Relaxed structures from a DFT study of interstitial C near the interface of SiO2 on 4H-SiC(11-20)

They can include metastable forms and reference structures, such as a clean host or a free molecule. Learned potentials proposed many of the starting structures, and made any amorphous part.

A periodic cell (C81H4O57Si106, charge -4), relaxed in r2SCAN:
248
Lattice="10.6618 0 0 0 10.0772 0 0.455 0.5969 26.1351" pbc="T T T"
C 8.101 2.119 0.519
Si 2.8 0.163 0.645
C 2.826 2.084 0.594
C 6.404 9.535 0.604
Si 8.114 0.213 0.72
Si 4.569 5.194 0.733
C 4.539 7.076 0.657
C 10.042 7.231 0.726
Si 6.324 7.643 0.675
C 1.081 9.521 0.742
Si 1.027 2.642 0.796
Si 6.326 2.728 0.787
C 0.933 4.535 0.778
C 6.333 4.601 0.819
Si 9.921 5.359 0.798
Si 1.167 7.676 0.896
Si 9.021 2.734 2.147
Si 5.444 0.126 2.157
Si 0.135 0.174 2.222
Si 3.697 2.67 2.202
C 3.682 4.553 2.243
C 7.265 7.109 2.21
Si 9.036 7.776 2.235
C 3.673 9.615 2.192
C 9.012 9.663 2.224
C 5.46 2.031 2.261
C 0.122 2.055 2.269
C 9.03 4.62 2.266
Si 1.905 5.167 2.298
Si 7.251 5.226 2.316
Si 3.731 7.726 2.263
C 1.975 7.036 2.371
Si 2.796 0.165 3.74
C 2.798 2.056 3.748
C 8.139 2.088 3.72
C 6.355 9.623 3.726
Si 8.12 0.198 3.777
Si 1.018 2.68 3.808
Si 6.357 2.683 3.787
C 1.014 4.56 3.82
C 6.353 4.573 3.81
Si 4.581 5.204 3.793
Si 9.909 5.216 3.808
C 4.6 7.096 3.78
C 9.902 7.112 3.773
Si 1.023 7.724 3.835
Si 6.363 7.746 3.75
C 1.024 9.607 3.755
Si 0.135 0.146 5.308
Si 5.476 0.17 5.29
C 0.129 2.046 5.328
C 5.468 2.061 5.318
Si 3.688 2.681 5.301
Si 9.02 2.689 5.298
C 3.695 4.566 5.319
C 9.021 4.576 5.333
Si 1.917 5.196 5.343
Si 7.24 5.212 5.338
C 1.917 7.09 5.345
C 7.242 7.107 5.301
Si 3.692 7.724 5.309
Si 9.021 7.736 5.313
C 3.689 9.612 5.292
C 9.017 9.619 5.297
Si 2.802 0.162 6.845
Si 8.123 0.166 6.829
C 2.8 2.054 6.838
C 8.129 2.059 6.838
C 4.576 7.095 6.838
C 9.904 7.097 6.847
Si 6.351 7.728 6.844
C 1.025 9.61 6.848
C 6.351 9.61 6.831
Si 1.024 2.68 6.863
Si 6.354 2.683 6.862
C 1.029 4.567 6.874
C 6.356 4.57 6.869
Si 4.584 5.202 6.854
Si 9.915 5.205 6.868
Si 1.017 7.726 6.858
C 5.461 2.048 8.397
C 10.791 2.056 8.406
Si 3.685 2.674 8.38
Si 9.013 2.683 8.389
C 3.695 4.563 8.395
C 9.028 4.567 8.397
Si 1.915 5.199 8.409
Si 7.251 5.195 8.4
C 1.915 7.092 8.393
C 7.246 7.091 8.376
Si 3.696 7.72 8.374
Si 9.021 7.722 8.377
C 3.688 9.603 8.38
C 9.016 9.611 8.377
Si 5.462 10.226 8.376
Si 10.798 10.239 8.388
C 2.792 2.042 9.91
C 8.125 2.055 9.93
Si 6.351 2.676 9.937
C 6.367 4.564 9.942
Si 4.588 5.191 9.931
Si 9.92 5.196 9.927
C 4.586 7.082 9.898
C 9.918 7.09 9.905
Si 1.03 7.717 9.923
Si 6.358 7.721 9.902
C 1.017 9.605 9.924
C 6.348 9.607 9.921
Si 2.793 10.226 9.912
Si 8.126 10.24 9.912
Si 1.015 2.675 9.956
C 1.031 4.56 9.954
Si 3.672 2.661 11.441
C 7.278 7.09 11.433
Si 3.703 7.697 11.42
Si 9.049 7.727 11.433
C 9.007 9.613 11.444
C 5.451 2.054 11.489
C 10.777 2.058 11.514
Si 9.007 2.674 11.478
C 3.698 4.542 11.472
C 9.038 4.562 11.478
Si 1.927 5.185 11.493
Si 7.26 5.195 11.474
C 1.931 7.077 11.453
C 3.681 9.585 11.462
Si 5.446 10.239 11.46
Si 10.785 10.237 11.46
C 2.737 2.011 12.92
C 4.657 7.014 12.89
Si 6.392 7.727 12.941
C 8.099 2.055 13.015
C 6.38 4.553 13.038
Si 4.598 5.137 13.009
Si 9.938 5.206 13.002
C 9.951 7.088 12.958
Si 1.072 7.716 12.992
C 1.006 9.587 12.986
C 6.315 9.615 12.99
Si 2.767 10.209 12.993
Si 8.09 10.235 12.974
Si 1.008 2.69 13.078
Si 6.346 2.671 13.051
C 1.072 4.594 13.079
Si 3.565 2.565 14.441
Si 3.863 7.649 14.382
Si 9.026 7.716 14.447
C 8.991 9.542 14.424
Si 8.988 2.705 14.534
Si 7.287 5.279 14.513
C 7.272 7.14 14.495
C 2.084 7.155 14.518
C 3.727 9.491 14.485
Si 10.704 10.187 14.483
C 5.353 2.017 14.572
C 10.732 1.997 14.591
C 3.713 4.47 14.607
C 9.036 4.602 14.565
Si 1.973 5.282 14.631
Si 5.454 10.201 14.57
H 8.524 9.889 15.352
H 2.865 2.054 15.637
O 9.81 7.01 15.721
O 4.768 7.223 15.718
O 0.617 9.399 15.789
O 3.11 9.401 15.843
O 6.192 9.44 15.838
O 5.456 2.669 15.899
O 0.946 5.022 15.904
O 6.414 5 15.875
Si 10.025 5.4 15.918
Si 1.814 8.345 15.938
O 8.4 2.205 15.957
O 0.303 2.341 16.003
Si 4.977 4.259 15.992
Si 6.299 7.796 15.95
Si 9.665 1.593 16.993
O 1.7 7.526 17.318
O 4.345 4.59 17.44
O 6.92 7.451 17.421
O 9.349 5.222 17.512
O 9.632 2.7 18.288
C 9.653 6.06 18.401
Si 1.649 7.7 18.917
Si 7.096 8.108 18.9
Si 4.563 4.25 18.991
O 8.498 8.896 19.007
O 5.763 9.03 19.079
O 3.229 7.989 19.24
O 4.023 2.774 19.294
O 0.593 8.867 19.282
O 6.129 4.307 19.354
O 3.634 10.397 19.634
Si 9.341 2.3 19.801
Si 4.337 8.982 19.831
O 3.766 5.28 19.926
O 1.404 6.415 19.89
Si 9.81 9.295 19.878
O 9.766 0.791 20.163
O 7.784 2.467 20.233
O 7.049 7.095 20.152
Si 3.286 1.73 20.251
O 1.705 2.017 20.269
Si 6.878 3.711 20.663
O 10.17 3.256 20.826
Si 2.492 5.677 20.832
O 7.722 4.892 21.349
Si 0.991 2.981 21.353
O 4.589 8.626 21.392
O 9.746 8.626 21.355
O 1.799 4.376 21.473
Si 7.175 6.381 21.588
O 5.768 3.289 21.745
O 3.723 1.765 21.803
O 3.049 6.59 22.053
O 5.691 6.382 22.254
Si 4.424 7.378 22.41
O 8.184 7.062 22.643
Si 4.996 2.229 22.666
O 1.024 2.276 22.824
Si 9.018 8.437 22.768
O 5.921 0.961 22.96
O 7.986 9.619 23.115
Si 7.203 0.702 23.918
O 8.091 2.063 23.911
O 4.396 7.937 23.913
O 10.14 8.32 23.935
O 4.524 2.906 24.037
O 10.057 3.782 24.062
Si 0.867 3.127 24.193
O 2.231 4.018 24.349
O 7.605 4.584 24.429
Si 8.652 3.324 24.765
Si 3.642 3.666 25.148
Si 3.955 8.361 25.402
Si 10.299 8.99 25.4
O 6.483 10.507 25.357
O 4.321 5.1 25.53
Si 7.762 5.805 25.523
O 7.432 7.421 25.458
O 0.971 9.953 25.498
O 3.867 9.998 25.485
O 9.144 10.127 25.515
O 0.765 2.453 25.657
H 6.018 2.911 25.742
O 9.375 5.659 25.688
O 2.465 7.745 25.702
H 1.919 5.528 26.047

A periodic cell (C81H4O57Si106, charge -3, net moment 1 μB), relaxed in r2SCAN:
248
Lattice="10.6618 0 0 0 10.0772 0 0.455 0.5969 26.1351" pbc="T T T"
C 8.105 2.132 0.519
Si 2.803 0.173 0.64
C 2.831 2.095 0.59
C 6.408 9.546 0.601
Si 8.119 0.224 0.714
Si 4.572 5.206 0.731
C 4.542 7.088 0.656
C 10.045 7.241 0.722
Si 6.327 7.653 0.667
C 1.084 9.53 0.742
Si 1.031 2.651 0.786
Si 6.329 2.737 0.78
C 0.934 4.545 0.775
C 6.336 4.609 0.819
Si 9.923 5.37 0.791
Si 1.171 7.685 0.89
Si 9.03 2.741 2.142
Si 5.447 0.136 2.155
Si 0.137 0.183 2.218
Si 3.701 2.678 2.198
C 3.684 4.561 2.241
C 7.266 7.119 2.206
Si 9.038 7.785 2.23
C 3.676 9.624 2.191
C 9.015 9.672 2.222
C 5.467 2.04 2.26
C 0.128 2.064 2.264
C 9.033 4.63 2.264
Si 1.91 5.174 2.294
Si 7.254 5.239 2.312
Si 3.73 7.733 2.258
C 1.976 7.044 2.368
Si 2.801 0.171 3.738
C 2.804 2.063 3.747
C 8.145 2.094 3.718
Si 6.368 7.75 3.747
C 6.358 9.628 3.724
Si 8.124 0.202 3.772
Si 1.022 2.684 3.8
Si 6.361 2.688 3.787
C 1.018 4.565 3.819
C 6.356 4.58 3.809
Si 4.581 5.209 3.787
Si 9.911 5.221 3.808
C 4.603 7.103 3.777
C 9.904 7.118 3.77
Si 1.026 7.73 3.831
C 1.028 9.614 3.752
Si 0.138 0.151 5.305
Si 5.48 0.175 5.289
C 0.138 2.052 5.326
C 5.475 2.064 5.317
Si 3.698 2.683 5.298
Si 9.025 2.694 5.297
C 3.698 4.571 5.318
C 9.022 4.58 5.332
Si 1.921 5.206 5.34
Si 7.244 5.214 5.336
C 1.918 7.096 5.341
C 7.244 7.11 5.3
Si 3.693 7.727 5.307
Si 9.024 7.741 5.311
C 3.693 9.616 5.291
C 9.02 9.625 5.295
Si 2.808 0.163 6.844
Si 8.129 0.167 6.829
C 2.807 2.057 6.836
C 8.136 2.061 6.84
C 4.58 7.097 6.835
C 9.907 7.1 6.847
Si 6.356 7.73 6.844
C 1.028 9.612 6.847
C 6.356 9.612 6.829
Si 1.028 2.68 6.865
Si 6.36 2.683 6.859
C 1.033 4.57 6.87
C 6.36 4.572 6.87
Si 4.585 5.205 6.855
Si 9.918 5.206 6.864
Si 1.023 7.728 6.855
C 5.47 2.049 8.398
C 10.8 2.055 8.406
Si 3.691 2.674 8.381
Si 9.025 2.68 8.388
C 3.697 4.563 8.394
C 9.034 4.569 8.398
Si 1.921 5.197 8.405
Si 7.256 5.201 8.402
C 1.917 7.093 8.39
C 7.249 7.094 8.375
Si 3.699 7.721 8.372
Si 9.022 7.722 8.38
C 3.692 9.604 8.379
C 9.021 9.611 8.378
Si 5.466 10.226 8.377
Si 10.803 10.242 8.388
C 2.799 2.04 9.91
C 8.132 2.054 9.929
Si 6.356 2.672 9.943
C 6.372 4.562 9.942
Si 4.593 5.188 9.93
Si 9.922 5.196 9.934
C 4.591 7.081 9.896
C 9.924 7.09 9.908
Si 1.037 7.715 9.926
Si 6.365 7.719 9.904
C 1.022 9.603 9.923
C 6.353 9.606 9.922
Si 2.799 10.223 9.913
Si 8.133 10.236 9.917
Si 1.023 2.672 9.954
C 1.036 4.559 9.95
Si 3.681 2.657 11.441
C 7.283 7.087 11.436
Si 3.707 7.694 11.422
Si 9.054 7.721 11.443
C 9.013 9.607 11.448
C 5.458 2.051 11.492
C 10.785 2.055 11.511
Si 9.012 2.671 11.481
C 3.706 4.54 11.469
C 9.043 4.559 11.478
Si 1.934 5.184 11.489
Si 7.267 5.19 11.473
C 1.935 7.075 11.453
C 3.687 9.582 11.462
Si 5.452 10.237 11.462
Si 10.789 10.233 11.46
C 2.744 2.007 12.917
C 4.662 7.012 12.891
Si 6.399 7.72 12.95
C 8.105 2.045 13.013
C 6.39 4.551 13.039
Si 4.606 5.136 13.01
Si 9.951 5.196 13.01
C 9.956 7.08 12.974
Si 1.076 7.709 12.997
C 1.011 9.58 12.984
C 6.319 9.61 12.991
Si 2.771 10.205 12.995
Si 8.095 10.225 12.981
Si 1.015 2.686 13.076
Si 6.355 2.666 13.053
C 1.083 4.587 13.066
Si 3.57 2.562 14.441
Si 3.864 7.645 14.384
C 8.995 9.529 14.433
Si 8.997 2.701 14.526
Si 7.298 5.272 14.526
C 2.087 7.15 14.522
C 7.275 7.134 14.505
Si 9.035 7.697 14.478
C 3.727 9.487 14.487
Si 10.707 10.18 14.477
C 5.359 2.014 14.571
C 10.738 1.988 14.582
C 3.725 4.466 14.596
C 9.046 4.59 14.564
Si 1.981 5.271 14.618
Si 5.455 10.199 14.573
H 8.53 9.888 15.358
H 2.868 2.053 15.635
O 4.767 7.22 15.719
O 9.798 6.98 15.764
O 0.613 9.395 15.789
O 3.107 9.398 15.842
O 6.194 9.44 15.837
O 8.408 2.193 15.948
O 5.459 2.666 15.897
O 0.96 4.986 15.866
O 6.423 4.989 15.883
Si 1.81 8.341 15.941
O 0.31 2.322 15.993
Si 4.98 4.257 15.991
Si 10.032 5.352 15.988
Si 6.296 7.797 15.957
Si 9.673 1.614 16.992
O 1.676 7.547 17.338
O 4.33 4.598 17.425
O 6.895 7.472 17.435
C 9.735 5.402 17.864
O 9.673 2.788 18.24
O 8.855 5.525 18.628
Si 1.715 7.791 18.928
Si 7.113 8.148 18.899
Si 4.536 4.286 18.984
O 8.563 8.855 18.971
O 5.815 9.119 19.098
O 3.299 8.034 19.209
O 4.051 2.792 19.293
O 0.626 8.938 19.271
O 6.089 4.401 19.372
O 3.623 10.429 19.657
Si 9.337 2.364 19.75
Si 4.382 9.042 19.838
O 3.689 5.299 19.889
O 1.382 6.521 19.89
Si 9.832 9.351 19.86
O 9.738 0.847 20.109
O 7.774 2.543 20.141
O 7.056 7.15 20.161
Si 3.287 1.775 20.256
O 1.71 2.09 20.256
Si 6.87 3.764 20.64
O 10.152 3.297 20.803
Si 2.452 5.733 20.823
Si 0.971 3.035 21.34
O 7.725 4.928 21.344
O 9.763 8.696 21.344
O 4.615 8.66 21.393
O 1.735 4.454 21.478
Si 7.179 6.417 21.588
O 5.794 3.3 21.737
O 3.717 1.816 21.81
O 3.051 6.636 22.03
O 5.695 6.409 22.253
Si 4.431 7.407 22.401
O 8.207 7.094 22.626
Si 5.006 2.257 22.662
O 1.015 2.314 22.803
Si 9.033 8.473 22.754
O 5.914 0.976 22.96
O 7.988 9.64 23.114
Si 7.198 0.718 23.914
O 8.09 2.077 23.913
O 4.397 7.954 23.909
O 10.152 8.347 23.923
O 4.546 2.937 24.037
O 10.058 3.802 24.064
Si 0.869 3.147 24.183
O 2.237 4.031 24.345
O 7.603 4.597 24.428
Si 8.653 3.339 24.759
Si 3.649 3.682 25.141
Si 3.958 8.373 25.397
Si 10.306 9.002 25.392
O 6.485 10.519 25.358
O 4.321 5.117 25.532
Si 7.763 5.816 25.519
O 7.432 7.431 25.454
O 0.977 9.965 25.502
O 3.871 10.01 25.485
O 9.15 10.137 25.514
O 0.77 2.464 25.647
H 6.019 2.917 25.739
O 9.374 5.67 25.686
O 2.469 7.755 25.699
H 1.92 5.541 26.045

A periodic cell (C81H4O57Si106, charge -3, net moment 1 μB), relaxed in r2SCAN:
248
Lattice="10.6618 0 0 0 10.0772 0 0.455 0.5969 26.1351" pbc="T T T"
C 8.1 2.121 0.521
Si 2.797 0.163 0.639
C 2.824 2.085 0.595
C 6.403 9.536 0.601
Si 8.113 0.214 0.715
Si 4.567 5.195 0.73
C 4.537 7.078 0.655
C 10.04 7.231 0.727
Si 6.323 7.643 0.667
C 1.078 9.52 0.742
Si 1.025 2.643 0.79
Si 6.324 2.727 0.78
C 0.929 4.537 0.779
C 6.332 4.6 0.82
Si 9.917 5.36 0.792
Si 1.166 7.675 0.891
Si 9.024 2.733 2.144
Si 5.442 0.13 2.154
Si 0.132 0.176 2.22
Si 3.695 2.671 2.2
C 3.679 4.553 2.242
C 7.262 7.111 2.208
Si 9.034 7.777 2.232
C 3.67 9.617 2.192
C 9.009 9.664 2.223
C 5.461 2.033 2.262
C 0.121 2.056 2.268
C 9.027 4.622 2.267
Si 1.905 5.167 2.296
Si 7.248 5.231 2.313
Si 3.725 7.725 2.258
C 1.972 7.036 2.369
Si 2.796 0.164 3.739
C 8.138 2.089 3.72
Si 6.363 7.744 3.747
C 6.352 9.622 3.723
Si 8.118 0.197 3.772
C 2.798 2.057 3.75
Si 1.016 2.678 3.803
Si 6.354 2.682 3.788
C 1.012 4.559 3.821
C 6.35 4.574 3.811
Si 4.576 5.204 3.787
Si 9.906 5.215 3.809
C 4.599 7.097 3.776
C 9.9 7.113 3.771
Si 1.022 7.725 3.831
C 1.022 9.609 3.753
Si 0.133 0.147 5.306
Si 5.474 0.171 5.29
C 0.132 2.049 5.33
C 5.469 2.061 5.32
Si 3.692 2.679 5.301
Si 9.019 2.69 5.299
C 3.693 4.567 5.319
C 9.017 4.577 5.334
Si 1.916 5.202 5.342
Si 7.239 5.21 5.337
C 1.915 7.092 5.342
C 7.24 7.107 5.3
Si 3.689 7.724 5.306
Si 9.02 7.737 5.311
C 3.688 9.612 5.292
C 9.015 9.621 5.295
Si 2.803 0.162 6.845
Si 8.124 0.164 6.829
C 2.801 2.055 6.84
C 8.13 2.059 6.843
C 4.577 7.095 6.835
C 9.904 7.098 6.846
Si 6.352 7.728 6.843
C 1.024 9.61 6.848
C 6.351 9.61 6.829
Si 1.023 2.679 6.868
Si 6.354 2.681 6.861
C 1.028 4.568 6.873
C 6.355 4.57 6.872
Si 4.58 5.203 6.856
Si 9.914 5.204 6.865
Si 1.019 7.726 6.855
C 5.464 2.05 8.4
C 10.794 2.056 8.41
Si 3.685 2.674 8.384
Si 9.019 2.681 8.39
C 3.692 4.563 8.396
C 9.03 4.569 8.399
Si 1.917 5.198 8.407
Si 7.251 5.202 8.402
C 1.914 7.093 8.39
C 7.245 7.094 8.374
Si 3.696 7.721 8.373
Si 9.018 7.723 8.376
C 3.688 9.604 8.38
C 9.017 9.612 8.377
Si 5.461 10.226 8.376
Si 10.799 10.242 8.39
C 2.794 2.042 9.914
C 8.127 2.057 9.931
Si 6.351 2.674 9.945
C 6.368 4.564 9.942
Si 4.589 5.19 9.931
Si 9.919 5.2 9.932
C 4.588 7.083 9.896
C 9.921 7.093 9.903
Si 1.035 7.717 9.925
Si 6.361 7.722 9.901
C 1.019 9.605 9.924
C 6.349 9.609 9.922
Si 2.795 10.224 9.915
Si 8.13 10.239 9.916
Si 1.019 2.674 9.958
C 1.032 4.561 9.955
Si 3.676 2.66 11.444
C 7.28 7.092 11.432
Si 3.704 7.698 11.422
Si 9.051 7.728 11.434
C 9.01 9.613 11.445
C 5.454 2.055 11.494
C 10.781 2.06 11.516
Si 9.008 2.674 11.483
C 3.702 4.544 11.473
C 9.038 4.562 11.477
Si 1.932 5.189 11.493
Si 7.261 5.195 11.471
C 1.933 7.08 11.453
C 3.684 9.586 11.465
Si 5.448 10.242 11.464
Si 10.787 10.238 11.463
C 2.741 2.012 12.923
C 4.661 7.017 12.89
Si 6.396 7.727 12.945
C 8.103 2.054 13.016
C 6.386 4.556 13.038
Si 4.602 5.141 13.012
Si 9.948 5.204 12.997
C 9.955 7.088 12.96
Si 1.076 7.718 12.995
C 1.007 9.589 12.989
C 6.317 9.616 12.991
Si 2.769 10.209 13
Si 8.092 10.234 12.977
Si 1.011 2.689 13.085
Si 6.351 2.67 13.056
C 1.079 4.593 13.074
Si 3.568 2.564 14.447
Si 3.867 7.65 14.385
C 8.992 9.542 14.425
Si 8.993 2.704 14.536
Si 7.29 5.282 14.519
C 7.275 7.141 14.498
C 2.09 7.154 14.519
Si 9.028 7.717 14.452
C 3.729 9.491 14.491
Si 10.704 10.19 14.491
C 5.358 2.017 14.575
C 10.736 2 14.597
C 3.722 4.47 14.606
C 9.042 4.602 14.56
Si 1.983 5.281 14.623
Si 5.457 10.202 14.576
H 8.525 9.889 15.353
H 2.866 2.054 15.641
O 9.805 7.008 15.732
O 4.773 7.222 15.719
O 0.62 9.392 15.787
O 3.113 9.394 15.849
O 6.197 9.441 15.84
O 5.458 2.668 15.901
O 0.947 5.018 15.882
O 6.422 4.994 15.877
Si 10.032 5.4 15.906
Si 1.814 8.34 15.943
O 8.393 2.206 15.953
O 0.297 2.35 16.006
Si 4.982 4.258 15.998
Si 6.302 7.799 15.958
Si 9.657 1.578 16.988
O 1.673 7.526 17.327
O 4.35 4.596 17.441
O 6.921 7.458 17.428
O 9.425 5.1 17.458
O 9.614 2.649 18.3
C 9.479 5.878 18.454
Si 1.69 7.736 18.923
Si 7.112 8.126 18.904
Si 4.566 4.255 18.995
O 8.522 8.898 19.002
O 5.79 9.062 19.09
O 3.27 8.001 19.217
O 4.03 2.778 19.292
O 0.611 8.88 19.291
O 6.13 4.315 19.36
O 3.628 10.405 19.629
Si 9.329 2.284 19.82
Si 4.36 9.007 19.832
O 3.759 5.284 19.922
O 1.406 6.432 19.855
Si 9.822 9.292 19.892
O 7.071 7.101 20.147
O 9.765 0.782 20.199
Si 3.284 1.74 20.248
O 7.773 2.461 20.249
O 1.705 2.036 20.261
Si 6.874 3.713 20.67
O 10.16 3.256 20.826
Si 2.481 5.69 20.817
Si 0.984 2.994 21.347
O 7.718 4.894 21.356
O 4.594 8.644 21.392
O 9.751 8.599 21.357
O 1.776 4.399 21.464
Si 7.17 6.384 21.586
O 3.719 1.768 21.802
O 5.761 3.297 21.752
O 3.035 6.616 22.03
O 5.678 6.387 22.233
Si 4.416 7.388 22.397
Si 4.992 2.229 22.665
O 8.167 7.063 22.654
O 1.028 2.288 22.818
Si 9.016 8.43 22.769
O 5.918 0.961 22.959
O 7.991 9.62 23.114
Si 7.201 0.7 23.913
O 8.09 2.06 23.916
O 4.391 7.933 23.907
O 10.137 8.314 23.938
O 4.521 2.899 24.042
O 10.055 3.785 24.063
Si 0.866 3.133 24.188
O 2.228 4.025 24.354
O 7.599 4.581 24.431
Si 8.65 3.324 24.76
Si 3.641 3.667 25.144
Si 3.953 8.361 25.394
Si 10.298 8.988 25.396
O 6.481 10.504 25.357
O 4.322 5.099 25.531
Si 7.759 5.804 25.519
O 7.43 7.421 25.457
O 0.969 9.952 25.502
O 3.865 9.997 25.484
O 9.144 10.125 25.516
O 0.764 2.454 25.654
H 6.013 2.905 25.74
O 9.371 5.658 25.687
O 2.464 7.744 25.701
H 1.915 5.531 26.048

A periodic cell (C81H4O57Si106, charge -2), relaxed in r2SCAN:
248
Lattice="10.6618 0 0 0 10.0772 0 0.455 0.5969 26.1351" pbc="T T T"
C 8.108 2.102 0.513
Si 2.806 0.144 0.611
C 2.834 2.069 0.568
C 6.415 9.512 0.611
Si 8.118 0.201 0.712
Si 4.572 5.18 0.718
C 4.547 7.067 0.659
C 10.045 7.216 0.745
Si 6.337 7.618 0.666
C 1.082 9.508 0.741
Si 1.029 2.63 0.758
Si 6.334 2.715 0.768
C 0.937 4.526 0.761
C 6.339 4.587 0.809
Si 9.921 5.345 0.78
Si 1.17 7.665 0.889
Si 9.027 2.727 2.131
Si 5.447 0.141 2.156
Si 0.131 0.172 2.215
C 0.127 2.054 2.249
Si 3.7 2.665 2.182
C 3.684 4.548 2.233
C 7.264 7.104 2.219
Si 9.039 7.77 2.239
C 3.673 9.612 2.184
C 9.015 9.657 2.224
C 5.466 2.033 2.254
C 9.031 4.617 2.258
Si 1.909 5.159 2.282
Si 7.251 5.221 2.307
Si 3.719 7.713 2.252
C 1.977 7.031 2.37
Si 2.8 0.17 3.74
C 2.799 2.06 3.735
C 8.14 2.091 3.714
C 6.355 9.621 3.723
Si 8.126 0.199 3.761
Si 1.018 2.683 3.79
Si 6.355 2.686 3.782
C 1.017 4.564 3.811
C 6.351 4.576 3.807
Si 4.578 5.201 3.782
Si 9.908 5.217 3.804
C 4.602 7.102 3.777
C 9.905 7.117 3.781
Si 1.027 7.723 3.826
Si 6.371 7.738 3.762
C 1.026 9.612 3.755
Si 0.133 0.173 5.307
Si 5.466 0.179 5.287
C 0.133 2.066 5.321
C 5.468 2.07 5.314
Si 3.689 2.692 5.291
Si 9.019 2.704 5.295
C 3.691 4.581 5.316
C 9.017 4.589 5.327
Si 1.913 5.212 5.34
Si 7.24 5.216 5.335
C 1.912 7.106 5.346
C 7.242 7.114 5.309
Si 3.69 7.733 5.311
Si 9.017 7.744 5.316
C 3.686 9.622 5.29
C 9.013 9.634 5.298
Si 2.799 0.181 6.841
Si 8.126 0.188 6.839
C 2.799 2.075 6.834
C 8.129 2.081 6.839
C 4.575 7.115 6.843
Si 6.351 7.742 6.846
C 6.349 9.63 6.832
Si 1.018 2.703 6.866
Si 6.353 2.702 6.858
C 1.024 4.59 6.87
C 6.353 4.591 6.869
Si 4.575 5.221 6.858
Si 9.91 5.22 6.864
C 9.902 7.119 6.851
Si 1.019 7.742 6.868
C 1.019 9.63 6.851
Si 10.79 0.194 8.395
C 5.461 2.082 8.397
C 10.79 2.086 8.41
Si 3.681 2.706 8.384
Si 9.015 2.713 8.389
C 3.687 4.593 8.396
C 9.024 4.6 8.398
Si 1.911 5.223 8.408
Si 7.246 5.228 8.407
C 1.908 7.121 8.401
C 7.239 7.123 8.381
Si 3.686 7.745 8.379
Si 9.014 7.75 8.386
C 3.682 9.633 8.382
C 9.01 9.639 8.382
Si 5.458 10.264 8.381
C 2.788 2.081 9.914
C 8.123 2.096 9.935
Si 6.344 2.715 9.947
C 6.359 4.602 9.944
Si 4.58 5.222 9.936
Si 9.909 5.237 9.936
C 4.58 7.12 9.905
C 9.912 7.132 9.912
Si 1.024 7.753 9.935
Si 6.355 7.753 9.916
C 1.011 9.645 9.935
C 6.342 9.644 9.925
Si 2.789 10.267 9.924
Si 8.121 10.278 9.922
Si 1.014 2.717 9.961
C 1.026 4.603 9.954
Si 3.669 2.71 11.446
C 7.268 7.135 11.443
Si 3.695 7.74 11.437
Si 9.04 7.767 11.446
C 5.448 2.098 11.496
C 10.773 2.113 11.528
Si 9.003 2.734 11.488
C 3.691 4.592 11.477
C 9.031 4.615 11.475
Si 1.919 5.239 11.501
Si 7.255 5.236 11.477
C 1.92 7.133 11.465
C 3.675 9.631 11.467
C 9.001 9.66 11.457
Si 5.439 10.284 11.467
Si 10.778 10.291 11.479
C 2.73 2.066 12.927
C 4.642 7.069 12.91
C 8.094 2.108 13.032
C 6.377 4.611 13.043
Si 4.589 5.192 13.024
Si 9.935 5.255 13.015
C 9.939 7.146 12.971
Si 1.059 7.77 13.015
Si 6.38 7.772 12.959
C 0.994 9.651 13.015
C 6.306 9.666 12.998
Si 2.76 10.264 13.002
Si 8.08 10.291 12.989
Si 6.337 2.73 13.058
Si 1.01 2.769 13.092
C 1.072 4.659 13.073
Si 3.842 7.708 14.408
C 8.985 9.622 14.448
Si 3.561 2.626 14.451
Si 8.99 2.806 14.505
Si 7.294 5.342 14.534
C 2.058 7.237 14.544
C 7.266 7.203 14.504
Si 9.022 7.781 14.473
C 3.715 9.551 14.495
Si 10.696 10.264 14.512
C 5.352 2.07 14.579
C 10.723 2.076 14.626
C 3.712 4.527 14.607
C 9.04 4.679 14.566
Si 1.961 5.348 14.635
Si 5.446 10.251 14.591
H 8.49 9.966 15.363
H 2.869 2.109 15.647
O 9.826 7.136 15.744
O 4.752 7.29 15.738
O 3.062 9.493 15.828
O 5.472 2.724 15.896
O 0.937 5.077 15.873
O 6.399 5.059 15.874
O 0.575 9.547 15.874
O 6.192 9.49 15.852
O 8.454 2.319 16.008
Si 4.971 4.312 16
Si 9.999 5.518 16.042
Si 6.294 7.839 15.973
Si 1.759 8.443 15.965
O 0.338 2.402 16.066
Si 9.683 2.5 17.073
O 4.338 4.615 17.448
O 6.932 7.461 17.415
O 1.648 7.646 17.358
C 9.395 5.199 17.723
O 9.514 3.842 18.005
O 9.677 1.464 18.314
Si 7.201 7.998 18.926
Si 4.567 4.246 18.992
Si 1.736 7.764 18.959
O 8.632 8.756 19.02
O 3.313 8.039 19.218
O 5.908 8.96 19.174
O 3.946 2.805 19.296
O 6.14 4.234 19.327
O 0.65 8.873 19.432
O 3.874 10.413 19.678
O 1.447 6.423 19.829
Si 9.326 1.904 19.853
O 3.814 5.303 19.934
Si 4.463 8.951 19.874
O 7.79 2.348 20.068
Si 9.835 9.097 20.062
O 7.158 6.983 20.179
Si 3.34 1.694 20.268
O 1.737 1.826 20.266
O 9.629 0.52 20.621
O 10.195 3.036 20.621
Si 6.935 3.603 20.588
Si 2.484 5.63 20.788
Si 0.993 2.866 21.259
O 1.756 4.294 21.316
O 7.768 4.767 21.329
O 9.733 8.241 21.424
O 4.617 8.528 21.428
Si 7.174 6.239 21.609
O 5.861 3.148 21.694
O 3.719 1.786 21.836
O 3.013 6.506 22.057
O 5.656 6.232 22.208
Si 4.416 7.258 22.407
Si 5.036 2.182 22.663
O 0.994 2.259 22.773
O 8.08 6.915 22.774
Si 8.972 8.262 22.84
O 5.91 0.879 22.987
O 7.992 9.513 23.132
Si 7.211 0.619 23.916
O 8.091 1.992 23.914
O 4.407 7.826 23.919
O 4.593 2.918 24.022
O 10.048 3.751 24.039
O 10.114 8.22 23.993
Si 0.867 3.106 24.143
O 2.247 3.98 24.302
O 7.6 4.535 24.434
Si 8.65 3.274 24.739
Si 3.659 3.65 25.107
Si 3.96 8.323 25.38
Si 10.295 8.957 25.413
O 6.482 10.455 25.371
O 4.318 5.087 25.524
Si 7.77 5.778 25.5
O 7.445 7.404 25.468
O 0.962 9.934 25.509
O 3.869 9.964 25.466
O 9.143 10.098 25.519
O 0.773 2.441 25.622
H 6.022 2.873 25.738
O 9.382 5.645 25.67
O 2.467 7.726 25.705
H 1.919 5.521 26.027
